Relaxed surfaces of FeBO3 (R-3c)

Miller indices refer to the conventional cell with roughly a = 4.6 Å, c = 14.5 Å. A slab's termination, or an adsorbate's site, needn't be the most stable one. Unless it was free, the lattice is the bulk crystal's, which may come from another functional.

A (10-14) slab (6 B, 6 Fe and 18 O atoms), relaxed in r2SCAN:
30
Lattice="4.6242 0 0 0 7.1988 0 0 0 21.1119" pbc="T T F"
O 0.8 1.502 7.124
O 3.823 5.101 7.124
O 3.284 2.398 7.749
O 1.339 5.997 7.749
B 0.054 2.397 7.807
B 4.57 5.997 7.807
Fe 2.231 0.622 7.961
Fe 2.393 4.221 7.961
O 0.694 3.33 8.643
O 3.93 6.929 8.643
O 1.621 0.898 9.792
O 3.004 4.497 9.792
Fe 0 0 10.556
B 2.324 1.8 10.556
O 3.691 1.8 10.556
Fe 0 3.599 10.556
O 0.934 5.399 10.556
B 2.3 5.399 10.556
O 1.621 2.702 11.32
O 3.004 6.301 11.32
O 0.694 0.269 12.469
O 3.931 3.869 12.469
Fe 2.231 2.977 13.151
Fe 2.393 6.577 13.151
B 0.054 1.202 13.305
B 4.57 4.801 13.304
O 3.285 1.202 13.363
O 1.34 4.801 13.363
O 0.801 2.097 13.988
O 3.824 5.697 13.988

A (10-14) slab with H added as an adsorbate (12 B, 12 Fe, 1 H and 36 O atoms, net moment 0.7 μB), relaxed in r2SCAN with the first 36 atoms held:
61
Lattice="4.6242 7.1988 0 -4.6242 7.1988 0 0 0 21.1119" pbc="T T F"
O 0.8 1.502 5.874
O -0.801 5.101 5.874
O 0.8 8.701 5.874
O -0.801 12.3 5.874
O -1.34 2.398 6.499
O -3.285 5.997 6.499
O 1.339 5.997 6.499
O -1.34 9.596 6.499
B 0.054 2.397 6.557
B -0.054 5.997 6.557
B 0.054 9.596 6.557
B -0.054 13.196 6.557
Fe -2.231 4.221 6.711
Fe 2.393 4.221 6.711
Fe -2.393 7.821 6.711
Fe 2.231 7.821 6.711
O 0.694 3.33 7.393
O -0.694 6.929 7.393
O 3.93 6.929 7.393
O 0.694 10.529 7.393
O -1.621 4.497 8.542
O -3.004 8.097 8.542
O 1.621 8.097 8.542
O -1.621 11.696 8.542
Fe 0 0 9.306
O -0.934 1.8 9.306
Fe 0 3.599 9.306
B -2.324 5.399 9.306
O 0.934 5.399 9.306
B 2.3 5.399 9.306
Fe 0 7.199 9.306
B -2.3 8.999 9.306
O -0.934 8.998 9.306
B 2.324 8.999 9.306
Fe 0 10.798 9.306
O 0.934 12.598 9.306
O 1.612 2.687 10.08
O -1.616 6.285 10.09
O 2.997 6.294 10.089
O 1.618 9.895 10.076
O -0.641 11.111 11.199
O -0.69 3.807 11.312
O -3.917 7.488 11.273
O 0.687 7.455 11.273
Fe 2.347 6.524 11.902
Fe -2.191 6.56 11.913
Fe -2.266 10.195 11.883
Fe 2.19 10.196 11.89
B -0.013 1.089 12.108
B -0.051 4.765 12.107
B 0.055 8.397 12.097
B -0.038 12.035 12.064
O 1.354 12.031 12.147
O 1.341 4.738 12.18
O -1.343 8.403 12.16
O 3.253 8.37 12.168
O -0.78 5.676 12.792
O 0.787 9.311 12.773
O -0.803 12.9 12.762
O 0.773 1.903 12.969
H 0.242 2.367 13.623

A (10-14) slab with H added as an adsorbate (12 B, 12 Fe, 1 H and 36 O atoms), relaxed in r2SCAN with the first 36 atoms held:
61
Lattice="4.6242 7.1988 0 -4.6242 7.1988 0 0 0 21.1119" pbc="T T F"
O 0.8 1.502 5.874
O -0.801 5.101 5.874
O 0.8 8.701 5.874
O -0.801 12.3 5.874
O -1.34 2.398 6.499
O -3.285 5.997 6.499
O 1.339 5.997 6.499
O -1.34 9.596 6.499
B 0.054 2.397 6.557
B -0.054 5.997 6.557
B 0.054 9.596 6.557
B -0.054 13.196 6.557
Fe -2.231 4.221 6.711
Fe 2.393 4.221 6.711
Fe -2.393 7.821 6.711
Fe 2.231 7.821 6.711
O 0.694 3.33 7.393
O -0.694 6.929 7.393
O 3.93 6.929 7.393
O 0.694 10.529 7.393
O -1.621 4.497 8.542
O -3.004 8.097 8.542
O 1.621 8.097 8.542
O -1.621 11.696 8.542
Fe 0 0 9.306
O -0.934 1.8 9.306
Fe 0 3.599 9.306
B -2.324 5.399 9.306
O 0.934 5.399 9.306
B 2.3 5.399 9.306
Fe 0 7.199 9.306
B -2.3 8.999 9.306
O -0.934 8.998 9.306
B 2.324 8.999 9.306
Fe 0 10.798 9.306
O 0.934 12.598 9.306
O 1.608 2.704 10.055
O -1.615 6.289 10.083
O 3.011 6.288 10.088
O 1.629 9.887 10.098
O 0.724 7.494 11.243
O -0.677 3.882 11.283
O -3.888 7.455 11.254
O -0.733 11.005 11.266
Fe -2.339 6.408 11.904
Fe 2.45 6.607 11.912
Fe 2.294 10.142 11.904
Fe -2.507 10.387 11.858
B 0.136 1.202 12.092
B -0.102 4.859 12.118
B -0.083 11.924 12.093
O 1.307 11.886 12.141
O 1.292 4.934 12.156
B 0.204 8.359 12.17
O 3.364 8.407 12.155
O -1.224 8.304 12.373
O 0.909 2.078 12.781
O -0.873 5.684 12.841
O -0.795 12.852 12.769
O 0.912 9.238 12.876
H -1.436 8.552 13.283

A (10-14) slab (12 B, 12 Fe and 36 O atoms), relaxed in HSE06+D4 with the first 36 atoms held:
60
Lattice="4.6242 7.1988 0 -4.6242 7.1988 0 0 0 21.1119" pbc="T T F"
O 0.8 1.502 5.874
O -0.801 5.101 5.874
O 0.8 8.701 5.874
O -0.801 12.3 5.874
O -1.34 2.398 6.499
O -3.285 5.997 6.499
O 1.339 5.997 6.499
O -1.34 9.596 6.499
B 0.054 2.397 6.557
B -0.054 5.997 6.557
B 0.054 9.596 6.557
B -0.054 13.196 6.557
Fe -2.231 4.221 6.711
Fe 2.393 4.221 6.711
Fe -2.393 7.821 6.711
Fe 2.231 7.821 6.711
O 0.694 3.33 7.393
O -0.694 6.929 7.393
O 3.93 6.929 7.393
O 0.694 10.529 7.393
O -1.621 4.497 8.542
O -3.004 8.097 8.542
O 1.621 8.097 8.542
O -1.621 11.696 8.542
Fe 0 0 9.306
O -0.934 1.8 9.306
Fe 0 3.599 9.306
B -2.324 5.399 9.306
O 0.934 5.399 9.306
B 2.3 5.399 9.306
Fe 0 7.199 9.306
B -2.3 8.999 9.306
O -0.934 8.998 9.306
B 2.324 8.999 9.306
Fe 0 10.798 9.306
O 0.934 12.598 9.306
O 1.623 2.704 10.06
O -1.623 6.303 10.06
O 3.001 6.303 10.06
O 1.623 9.903 10.06
O -0.695 3.87 11.21
O -3.929 7.469 11.21
O 0.696 7.469 11.21
O -0.695 11.069 11.21
Fe -2.229 6.575 11.89
Fe 2.395 6.575 11.89
Fe -2.395 10.174 11.891
Fe 2.229 10.174 11.891
B 0.055 1.203 12.04
B -0.055 4.803 12.04
B 0.055 8.402 12.04
B -0.055 12.002 12.04
O 1.336 4.8 12.097
O -1.336 8.399 12.097
O 3.288 8.399 12.097
O 1.336 11.999 12.097
O 0.802 2.093 12.722
O -0.802 5.693 12.722
O 0.802 9.292 12.722
O -0.802 12.892 12.722

A (10-14) slab with H added as an adsorbate (12 B, 12 Fe, 1 H and 36 O atoms, net moment 1 μB), relaxed in HSE06+D4 with the first 36 atoms held:
61
Lattice="4.6242 7.1988 0 -4.6242 7.1988 0 0 0 21.1119" pbc="T T F"
O 0.8 1.502 5.874
O -0.801 5.101 5.874
O 0.8 8.701 5.874
O -0.801 12.3 5.874
O -1.34 2.398 6.499
O -3.285 5.997 6.499
O 1.339 5.997 6.499
O -1.34 9.596 6.499
B 0.054 2.397 6.557
B -0.054 5.997 6.557
B 0.054 9.596 6.557
B -0.054 13.196 6.557
Fe -2.231 4.221 6.711
Fe 2.393 4.221 6.711
Fe -2.393 7.821 6.711
Fe 2.231 7.821 6.711
O 0.694 3.33 7.393
O -0.694 6.929 7.393
O 3.93 6.929 7.393
O 0.694 10.529 7.393
O -1.621 4.497 8.542
O -3.004 8.097 8.542
O 1.621 8.097 8.542
O -1.621 11.696 8.542
Fe 0 0 9.306
O -0.934 1.8 9.306
Fe 0 3.599 9.306
B -2.324 5.399 9.306
O 0.934 5.399 9.306
B 2.3 5.399 9.306
Fe 0 7.199 9.306
B -2.3 8.999 9.306
O -0.934 8.998 9.306
B 2.324 8.999 9.306
Fe 0 10.798 9.306
O 0.934 12.598 9.306
O 1.605 2.702 10.034
O -1.616 6.287 10.078
O 2.994 6.308 10.064
O 1.627 9.901 10.061
O -0.609 11.135 11.148
O -3.929 7.497 11.231
O 0.685 7.461 11.229
O -0.682 3.811 11.297
Fe 2.342 6.508 11.882
Fe -2.192 6.571 11.905
Fe -2.271 10.193 11.927
Fe 2.183 10.204 11.87
B -0.027 12.04 12.017
B -0.028 1.075 12.089
B -0.055 4.786 12.085
O 1.326 4.8 12.146
B 0.049 8.386 12.07
O 3.24 8.367 12.129
O 1.366 12.034 12.128
O -1.334 8.357 12.162
O 0.788 9.303 12.732
O -0.791 12.909 12.715
O -0.802 5.671 12.777
O 0.748 1.828 12.99
H 0.218 2.248 13.67
